Relaxed surfaces of Sr8SiTi7O24 (Pm-3m)

Miller indices refer to the conventional cell with roughly a = 7.7 Å. A slab's termination, or an adsorbate's site, needn't be the most stable one. Unless it was free, the lattice is the bulk crystal's, which may come from another functional.

A (100) slab (48 O, 2 Si, 16 Sr and 14 Ti atoms), relaxed in r2SCAN with the first 40 atoms held:
80
Lattice="7.7543 0 0 0 7.7543 0 0 0 28.9642" pbc="T T F"
Si 0 0 11.577
O 1.842 0 11.577
Ti 3.877 0 11.577
O 5.912 0 11.577
O 0 1.842 11.577
O 3.877 1.929 11.577
Ti 0 3.877 11.577
O 1.929 3.877 11.577
Ti 3.877 3.877 11.577
O 5.825 3.877 11.577
O 3.877 5.825 11.577
O 0 5.912 11.577
O 0 0 13.419
O 3.877 0 13.506
Sr 1.917 1.917 13.494
Sr 5.837 1.917 13.494
O 0 3.877 13.506
O 3.877 3.877 13.51
Sr 1.917 5.837 13.494
Sr 5.837 5.837 13.494
Ti 0 0 15.454
O 1.929 0 15.454
Ti 3.877 0 15.454
O 5.825 0 15.454
O 0 1.929 15.454
O 3.877 1.933 15.454
Ti 0 3.877 15.454
O 1.933 3.877 15.454
Ti 3.877 3.877 15.454
O 5.822 3.877 15.454
O 0 5.825 15.454
O 3.877 5.822 15.454
O 3.877 0 17.402
Sr 1.917 1.917 17.415
Sr 5.837 1.917 17.415
O 0 3.877 17.402
O 3.877 3.877 17.399
Sr 1.917 5.837 17.415
Sr 5.837 5.837 17.415
O 0 0 17.489
O 3.877 1.933 7.671
O 1.933 3.877 7.671
O 5.821 3.877 7.671
O 3.877 5.821 7.671
O 1.929 0 7.759
Ti 3.877 0 7.784
O 5.825 0 7.759
O 0 1.929 7.759
Ti 0 3.877 7.784
Ti 3.877 3.877 7.763
O 0 5.825 7.759
Ti 0 0 7.894
Sr 1.933 1.933 9.544
Sr 5.821 1.933 9.544
Sr 1.933 5.821 9.544
Sr 5.821 5.821 9.544
O 3.877 0 9.629
O 0 3.877 9.629
O 3.877 3.877 9.607
O 0 0 9.762
Si 0 0 19.332
O 1.849 0 19.325
O 5.906 0 19.325
O 0 1.849 19.325
O 0 5.906 19.325
Ti 3.877 0 19.382
O 3.877 1.929 19.359
Ti 0 3.877 19.382
O 1.929 3.877 19.359
Ti 3.877 3.877 19.416
O 5.826 3.877 19.359
O 3.877 5.826 19.359
O 0 0 21.123
Sr 1.902 1.902 21.083
Sr 5.853 1.902 21.083
Sr 1.902 5.853 21.083
Sr 5.853 5.853 21.083
O 3.877 0 21.29
O 0 3.877 21.29
O 3.877 3.877 21.304

A (100) slab (48 O, 2 Si, 16 Sr and 14 Ti atoms), relaxed in r2SCAN with the first 40 atoms held:
80
Lattice="7.7543 0 0 0 7.7543 0 0 0 29.0666" pbc="T T F"
Ti 0 0 11.577
O 1.929 0 11.577
Ti 3.877 0 11.577
O 5.825 0 11.577
O 0 1.929 11.577
O 3.877 1.933 11.577
Ti 0 3.877 11.577
O 1.933 3.877 11.577
Ti 3.877 3.877 11.577
O 5.822 3.877 11.577
O 0 5.825 11.577
O 3.877 5.822 11.577
O 3.877 0 13.525
Sr 1.917 1.917 13.537
Sr 5.837 1.917 13.537
O 0 3.877 13.525
O 3.877 3.877 13.522
Sr 1.917 5.837 13.537
Sr 5.837 5.837 13.537
O 0 0 13.612
Si 0 0 15.454
O 1.842 0 15.454
Ti 3.877 0 15.454
O 5.912 0 15.454
O 0 1.842 15.454
O 3.877 1.929 15.454
Ti 0 3.877 15.454
O 1.929 3.877 15.454
Ti 3.877 3.877 15.454
O 5.825 3.877 15.454
O 3.877 5.825 15.454
O 0 5.912 15.454
O 0 0 17.296
O 3.877 0 17.383
Sr 1.917 1.917 17.371
Sr 5.837 1.917 17.371
O 0 3.877 17.383
O 3.877 3.877 17.387
Sr 1.917 5.837 17.371
Sr 5.837 5.837 17.371
O 3.877 1.92 7.621
O 1.92 3.877 7.621
O 5.834 3.877 7.621
O 3.877 5.834 7.621
Ti 3.877 3.877 7.732
O 1.804 0 7.773
Ti 3.877 0 7.756
O 5.95 0 7.773
O 0 1.804 7.773
Ti 0 3.877 7.756
O 0 5.95 7.773
Si 0 0 7.94
Sr 1.922 1.922 9.49
Sr 5.832 1.922 9.49
Sr 1.922 5.832 9.49
Sr 5.832 5.832 9.49
O 0 0 9.646
O 3.877 0 9.58
O 0 3.877 9.58
O 3.877 3.877 9.563
O 1.937 0 19.343
O 5.817 0 19.343
O 0 1.937 19.343
O 0 5.817 19.343
Ti 0 0 19.363
Ti 3.877 0 19.4
O 3.877 1.937 19.368
Ti 0 3.877 19.4
O 1.937 3.877 19.368
Ti 3.877 3.877 19.392
O 5.818 3.877 19.368
O 3.877 5.818 19.368
Sr 1.94 1.94 21.117
Sr 5.815 1.94 21.117
Sr 1.94 5.815 21.117
Sr 5.815 5.815 21.117
O 0 0 21.28
O 3.877 0 21.318
O 0 3.877 21.318
O 3.877 3.877 21.32

A (310) slab (120 O, 5 Si, 40 Sr and 35 Ti atoms), relaxed in r2SCAN with the first 72 atoms held:
200
Lattice="7.7543 0 0 0 24.5213 0 0 0 27.6752" pbc="T T F"
Si 0 2.452 11.997
O 1.842 2.452 11.997
Ti 3.877 2.452 11.997
O 5.912 2.452 11.997
Sr 1.917 8.596 11.969
Sr 5.837 8.596 11.969
Ti 0 14.713 11.997
O 1.933 14.713 11.997
Ti 3.877 14.713 11.997
O 5.822 14.713 11.997
Sr 1.917 20.829 12.024
Sr 5.837 20.829 12.024
O 3.877 0.622 12.607
O 0 0.705 12.579
O 0 6.74 12.601
O 3.877 6.741 12.604
O 0 12.865 12.613
O 3.877 12.868 12.612
O 3.877 19.007 12.619
O 0 19.035 12.701
Sr 1.917 4.877 13.209
Sr 5.837 4.877 13.209
Ti 0 11.035 13.223
O 1.929 11.035 13.223
Ti 3.877 11.035 13.223
O 5.825 11.035 13.223
Sr 1.917 17.192 13.237
Sr 5.837 17.192 13.237
Ti 0 23.295 13.223
O 1.929 23.295 13.223
Ti 3.877 23.295 13.223
O 5.825 23.295 13.223
O 0 3.035 13.744
O 3.877 3.062 13.827
O 0 9.204 13.833
O 3.877 9.201 13.834
O 0 15.329 13.845
O 3.877 15.328 13.841
O 3.877 21.447 13.839
O 0 21.364 13.866
Sr 1.917 1.24 14.422
Sr 5.837 1.24 14.422
Ti 0 7.356 14.449
O 1.933 7.356 14.449
Ti 3.877 7.356 14.449
O 5.822 7.356 14.449
Si 0 19.617 14.449
O 1.842 19.617 14.449
Ti 3.877 19.617 14.449
O 5.912 19.617 14.449
Sr 1.917 13.473 14.476
Sr 5.837 13.473 14.476
O 0 17.87 15.031
O 0 5.508 15.065
O 3.877 5.512 15.064
O 3.877 11.651 15.071
O 3.877 17.787 15.059
O 0 23.905 15.053
O 3.877 23.906 15.056
O 0 11.678 15.154
Ti 0 3.678 15.675
O 1.929 3.678 15.675
Ti 3.877 3.678 15.675
O 5.825 3.678 15.675
Sr 1.917 9.836 15.689
Sr 5.837 9.836 15.689
Ti 0 15.939 15.675
O 1.929 15.939 15.675
Ti 3.877 15.939 15.675
O 5.825 15.939 15.675
Sr 1.917 22.042 15.661
Sr 5.837 22.042 15.661
O 3.873 21.101 7.719
O 3.833 3.015 7.76
O 3.843 15.202 7.783
O -0.001 8.998 8.023
O 1.746 13.529 8.109
O 5.928 13.519 8.118
O 5.954 1.442 8.168
O 1.709 1.465 8.162
Ti 3.985 1.396 8.303
Ti 3.944 13.563 8.306
Sr 1.773 7.43 8.508
Sr 5.985 7.445 8.516
Ti 0.003 13.134 8.485
Sr 2.076 19.602 8.477
Sr 5.674 19.609 8.476
Ti 0.005 1.112 8.619
O 3.839 23.943 8.749
O 3.832 11.554 8.782
O 3.885 5.599 8.895
O 7.747 5.558 8.914
O 0 17.641 8.909
O 3.88 17.912 8.905
O 7.751 11.46 9.076
O 0.011 23.936 9.118
Ti 3.876 22.138 9.161
Sr 2.032 3.748 9.439
Sr 2.041 15.953 9.412
Sr 5.709 15.987 9.435
O 1.871 21.978 9.415
O 5.88 21.999 9.396
Sr 5.74 3.791 9.475
Si 0.051 9.719 9.535
O 5.826 9.757 9.628
Ti 3.905 9.947 9.623
O 1.875 9.738 9.654
Ti -0.001 22.076 9.67
O 3.863 8 9.892
O 7.745 20.177 9.854
O 3.895 1.764 10.124
O 3.888 13.95 10.113
O 7.735 14.072 10.077
O 3.882 20.254 10.233
O 7.737 1.947 10.252
O 7.744 8.028 10.295
Ti 3.875 6.138 10.619
Ti 0 18.284 10.648
Ti 3.875 18.443 10.719
Ti 0.003 6.05 10.759
O 1.938 6.129 10.761
O 5.811 6.13 10.767
Sr 1.943 12.178 10.765
Sr 5.837 12.185 10.792
O 1.919 18.398 10.766
O 5.835 18.387 10.768
Sr 2.073 24.463 10.752
Sr 5.713 24.462 10.794
O 3.877 4.236 11.3
O 7.744 10.397 11.33
O 3.876 16.478 11.283
O 3.882 22.771 11.346
O 7.75 4.186 11.42
O 3.876 10.46 11.368
O 0 16.518 11.382
O 7.748 22.543 11.402
O 0 20.205 16.171
O 7.72 1.872 16.319
O 7.743 7.938 16.291
O 0.003 14.04 16.292
O 3.87 14.113 16.278
O 3.877 20.188 16.259
O 3.908 1.903 16.362
O 3.883 7.938 16.353
Sr 5.895 6.218 16.786
O 1.928 0.011 16.92
Ti 3.864 0.022 16.939
O 5.826 0.005 16.928
Sr 1.905 6.204 16.86
O 1.872 12.244 16.858
Si 7.752 12.222 16.86
O 5.874 12.269 16.854
Sr 1.954 18.456 16.865
Sr 5.8 18.457 16.863
Ti 3.882 12.323 16.996
Ti 0.013 0.073 17.054
O 7.723 10.492 17.353
O 3.87 22.671 17.415
O 7.747 4.383 17.512
O 0 16.573 17.545
O 3.874 4.434 17.561
O 3.88 16.478 17.604
O 3.898 10.444 17.786
O 0.007 22.702 17.768
Ti 0.001 20.669 17.971
Ti 3.877 8.464 18.088
O 1.961 8.722 18.139
O 1.893 20.924 18.138
O 5.862 20.93 18.134
Sr 5.767 2.35 18.198
O 5.769 8.62 18.21
Sr 1.82 14.604 18.176
Sr 5.936 14.604 18.18
Ti 3.876 20.932 18.34
Ti 0.022 8.607 18.367
Sr 1.992 2.519 18.523
O 7.752 12.742 18.52
O 0.093 6.672 18.729
O 3.872 12.967 18.743
O -0.001 19.008 18.704
O 3.877 18.998 18.663
O 3.889 0.516 18.776
O 7.74 0.69 18.811
Si 7.664 5.078 19.04
O 3.726 6.813 18.967
Sr 1.798 11.094 19.111
Sr 5.964 11.08 19.114
Ti 3.877 17.334 19.221
Sr 2.041 23.319 19.175
Sr 5.722 23.314 19.17
O 6.056 4.852 19.343
Ti 4.201 4.958 19.298
Ti 7.752 16.976 19.361
O 2.062 17.017 19.578
O 5.695 17.019 19.579
O 0.005 9.564 19.846
O 0.981 4.309 19.882
O 0 15.336 19.863
O 3.877 21.808 19.874
O 3.744 3.494 20.045

A (211) slab (96 O, 4 Si, 32 Sr and 28 Ti atoms), relaxed in r2SCAN with the first 49 atoms held:
160
Lattice="10.9662 0 0 0 13.4308 0 0 0 28.0705" pbc="T T F"
O 5.483 12.367 11.74
O 1.377 1.125 12.449
O 9.589 1.125 12.449
O 4.108 7.838 12.45
O 6.858 7.838 12.45
O 4.181 1.063 12.492
O 6.786 1.063 12.492
O 1.364 7.829 12.456
O 9.602 7.829 12.456
Ti 0 0 13.244
Si 5.483 0 13.244
Sr 5.483 3.32 13.244
Sr 0 3.37 13.208
O 2.742 3.352 13.236
O 8.225 3.352 13.236
Ti 0 6.715 13.244
Ti 5.483 6.715 13.244
Sr 5.483 10.111 13.244
Sr 0 10.061 13.279
O 2.742 10.079 13.252
O 8.225 10.079 13.252
O 1.364 5.602 14.031
O 4.108 5.593 14.038
O 6.858 5.593 14.038
O 9.602 5.602 14.031
O 1.377 12.306 14.039
O 9.589 12.306 14.039
O 4.181 12.367 13.996
O 6.786 12.367 13.996
O 5.483 1.063 14.748
O 0 1.116 14.822
Sr 2.772 1.107 14.809
Sr 8.194 1.107 14.809
Ti 2.742 4.477 14.827
Ti 8.225 4.477 14.827
Sr 2.711 7.847 14.844
O 5.483 7.838 14.831
Sr 8.255 7.847 14.844
Ti 2.742 11.192 14.827
Ti 8.225 11.192 14.827
O 0 7.89 14.906
O 1.375 3.361 15.616
O 4.119 3.352 15.622
O 6.847 3.352 15.622
O 9.591 3.361 15.616
O 4.106 10.079 15.614
O 6.861 10.079 15.614
O 1.302 10.017 15.658
O 9.664 10.017 15.658
O 2.632 1.02 7.311
O 8.328 1.048 7.311
O 2.49 7.623 7.357
Sr 2.665 9.815 8.441
Sr 8.412 3.148 8.513
Sr 2.542 3.159 8.47
O 5.492 3.008 8.62
O 5.498 9.796 8.596
O 10.868 9.767 8.644
Sr 8.267 10.13 8.645
Ti 2.735 13.335 8.613
Ti 8.257 13.373 8.625
Ti 2.645 6.535 8.687
Ti 8.323 6.453 8.657
O 0.001 3.257 8.808
O 6.911 5.473 8.937
O 4.134 5.489 8.98
O 1.401 12.133 8.991
O 9.652 12.259 9.03
O 6.875 12.231 9.09
O 4.205 12.311 9.063
O 9.675 5.494 9.222
O 1.271 5.453 9.308
Ti 5.433 4.253 9.836
O 8.216 7.854 9.753
Ti 5.45 11.049 9.848
Ti 0.04 11.078 9.891
O 2.688 1.076 10.037
O 8.255 1.106 10.042
O 2.773 7.772 10.04
Si 0.055 4.345 10.117
Sr 5.48 1.012 10.217
Sr -0.001 1.124 10.212
Sr 0.015 7.811 10.23
Sr 5.464 7.772 10.191
O 4.077 3.339 10.847
O 6.9 3.368 10.848
O 1.386 10.035 10.844
O 4.069 10.089 10.833
O 1.342 3.4 10.93
O 9.632 3.422 10.911
O 6.872 10.062 10.853
O 9.535 10.087 10.872
O 10.946 5.532 11.509
O 5.498 5.656 11.564
O 0.021 12.348 11.565
Ti 2.749 2.252 11.746
Ti 8.211 2.282 11.729
Ti 2.755 8.996 11.731
Sr 2.77 5.545 11.752
Sr 8.195 5.522 11.791
Ti 8.211 9.04 11.754
Sr 2.798 12.288 11.764
Sr 8.164 12.324 11.774
Ti 5.471 2.232 16.431
Ti 10.958 2.187 16.438
O 2.717 5.579 16.381
Sr 5.479 5.646 16.393
O 8.242 5.587 16.378
Sr 10.963 5.676 16.419
Si 0.001 8.902 16.404
Ti 5.48 8.907 16.42
O 2.773 12.262 16.366
O 8.229 12.265 16.351
Sr 10.962 12.341 16.384
Sr 5.475 12.387 16.372
O 9.553 1.132 17.144
O 1.28 7.905 17.135
O 4.101 7.854 17.111
O 6.871 7.879 17.118
O 9.698 7.901 17.136
O 1.281 1.03 17.202
O 4.07 1.185 17.212
O 6.767 1.091 17.286
O 5.487 3.551 17.85
Sr 2.74 10.057 17.848
O 0 10.003 17.886
Sr 8.25 10.076 17.865
O 0.003 3.339 18.079
Sr 2.816 3.434 18.076
Sr 8.133 3.432 18.081
O 5.441 10.063 18.053
Ti 2.759 0.119 18.247
Ti 8.231 0.117 18.23
Ti 2.804 6.807 18.195
Ti 8.146 6.807 18.193
O 4.272 5.732 18.792
O 6.678 5.742 18.778
O 1.564 12.141 18.926
O 9.728 12.394 18.851
O 9.54 5.638 18.953
O 1.409 5.65 18.964
O 7.062 12.175 18.96
O 4.249 12.514 18.98
Si 5.471 4.498 19.299
Ti 0.056 11.188 19.324
O 2.794 8.076 19.418
O 8.178 8.074 19.418
Ti 5.536 11.281 19.449
O 2.546 1.297 19.508
O 8.321 1.281 19.519
Ti 10.957 4.558 19.46
Sr 10.943 7.952 19.526
Sr 10.948 1.296 19.724
Sr 5.469 7.974 19.741
Sr 5.475 1.547 19.831
O 4.281 3.655 20.09
O 6.667 3.692 20.11
O 10.918 10.096 20.642
O 10.935 3.48 20.786
O 5.473 10.191 20.775

A (210) slab (72 O, 3 Si, 24 Sr and 21 Ti atoms), relaxed in r2SCAN with the first 40 atoms held:
120
Lattice="7.7543 0 0 0 17.3391 0 0 0 25.052" pbc="T T F"
O 0 11.227 11.168
O 3.877 11.266 11.246
O 0 2.644 11.341
O 3.877 2.605 11.263
Ti 0 6.936 11.254
O 1.929 6.936 11.254
Ti 3.877 6.936 11.254
O 5.825 6.936 11.254
Ti 0 15.605 11.254
O 1.933 15.605 11.254
Ti 3.877 15.605 11.254
O 5.822 15.605 11.254
Sr 1.917 0.896 12.131
Sr 5.837 0.896 12.131
O 3.877 5.193 12.125
Sr 1.917 9.546 12.092
Sr 5.837 9.546 12.092
O 0 13.863 12.125
O 3.877 13.866 12.124
O 0 5.115 12.164
Si 0 3.468 12.988
O 1.842 3.468 12.988
Ti 3.877 3.468 12.988
O 5.912 3.468 12.988
O 0 7.798 12.98
O 3.877 7.8 12.983
Ti 0 12.137 12.988
O 1.929 12.137 12.988
Ti 3.877 12.137 12.988
O 5.825 12.137 12.988
O 0 16.476 12.997
O 3.877 16.475 12.993
O 0 1.82 13.812
Sr 1.917 6.04 13.845
Sr 5.837 6.04 13.845
O 3.877 1.742 13.851
O 0 10.412 13.851
O 3.877 10.409 13.852
Sr 1.917 14.729 13.884
Sr 5.837 14.729 13.884
O 1.925 5.438 7.423
O 5.83 5.438 7.423
O 1.926 13.994 7.461
O 5.829 13.994 7.461
O 3.877 0.528 7.888
O 0 0.555 7.891
Ti 0 5.107 7.864
Ti 3.877 5.111 7.866
O 3.877 9.289 7.919
Ti 0 13.623 7.912
Ti 3.877 13.718 7.864
O 0 9.41 8.095
O 0 3.548 8.627
O 3.877 3.536 8.588
Sr 1.878 7.996 8.605
Sr 5.876 7.996 8.605
O 3.877 12.188 8.65
Sr 1.931 16.528 8.645
Sr 5.823 16.528 8.645
O 0 12.079 8.707
Ti 0 1.598 9.29
Ti 3.877 1.594 9.28
O 3.877 6.12 9.325
O 0 6.153 9.317
O 0 14.725 9.333
O 3.877 14.784 9.302
Ti 3.877 10.273 9.364
O 1.936 1.696 9.546
O 5.818 1.696 9.546
Si 0 10.274 9.515
O 1.846 10.378 9.629
O 5.908 10.378 9.629
O 3.877 8.637 10.424
O 0 17.29 10.41
O 3.877 17.292 10.413
Sr 1.91 4.126 10.487
Sr 5.845 4.126 10.487
O 0 8.697 10.48
Sr 1.943 12.793 10.46
Sr 5.811 12.793 10.46
O 0 4.296 14.588
Ti 0 0.204 14.693
O 3.877 4.361 14.74
O 1.937 8.651 14.728
O 5.818 8.651 14.728
O 3.877 13.037 14.703
O 0 13.127 14.703
O 1.916 17.311 14.725
O 5.839 17.311 14.725
Ti 3.877 0.068 14.764
Ti 0 8.754 14.759
Ti 3.877 8.791 14.772
O 0 6.951 15.696
O 3.877 6.969 15.787
O 3.877 15.67 15.778
O 0 15.457 15.922
Sr 1.992 2.556 15.951
Sr 5.762 2.556 15.951
Sr 1.886 11.315 16.061
Sr 5.868 11.315 16.061
Si 0 13.79 16.247
Ti 0 4.991 16.31
Ti 3.877 5.063 16.416
Ti 3.877 13.727 16.369
O 1.898 14.001 16.405
O 5.857 14.001 16.405
O 0 0.708 16.48
O 3.877 0.794 16.499
O 0 9.462 16.531
O 3.877 9.461 16.527
O 1.912 5.359 16.592
O 5.842 5.359 16.592
Sr 1.929 7.824 17.002
Sr 5.826 7.824 17.002
Sr 1.914 16.446 17.019
Sr 5.84 16.446 17.019
O 0 3.495 17.196
O 0 12.509 17.232
O 3.877 3.573 17.328
O 3.877 12.293 17.353
